Relaxed structures: Bi2Te2Se on SnS2

In the stack, the two sheets are strained by up to about 3% to share a cell.

The stack (Bi6S8Se3Sn4Te6), relaxed in r2SCAN+rVV10:
27
Lattice="7.3696 0 0 -3.6848 6.3822 0 0 0 27.6774" pbc="T T F"
S -0.005 2.129 7.01
S 3.684 2.125 7.012
S -1.838 5.322 7.011
S 1.844 5.315 7.011
Sn 0 0.001 8.463
Sn -1.84 3.191 8.465
Sn 1.841 3.192 8.465
Sn 0 6.381 8.469
S 1.833 1.073 9.919
S 5.521 1.054 9.924
S 0.003 4.257 9.932
S 3.699 4.252 9.911
Te 2.774 0.161 13.413
Te -0.913 2.304 13.409
Te 2.752 4.428 13.421
Bi 0.31 0.171 15.19
Bi 3.995 2.295 15.192
Bi 0.31 4.426 15.188
Se 5.225 0.174 17.053
Se 1.541 2.293 17.056
Se -2.152 4.425 17.057
Bi 2.766 0.17 18.92
Bi -0.918 2.297 18.921
Bi 2.767 4.424 18.921
Te 0.31 0.17 20.694
Te 3.994 2.297 20.693
Te 0.309 4.425 20.694
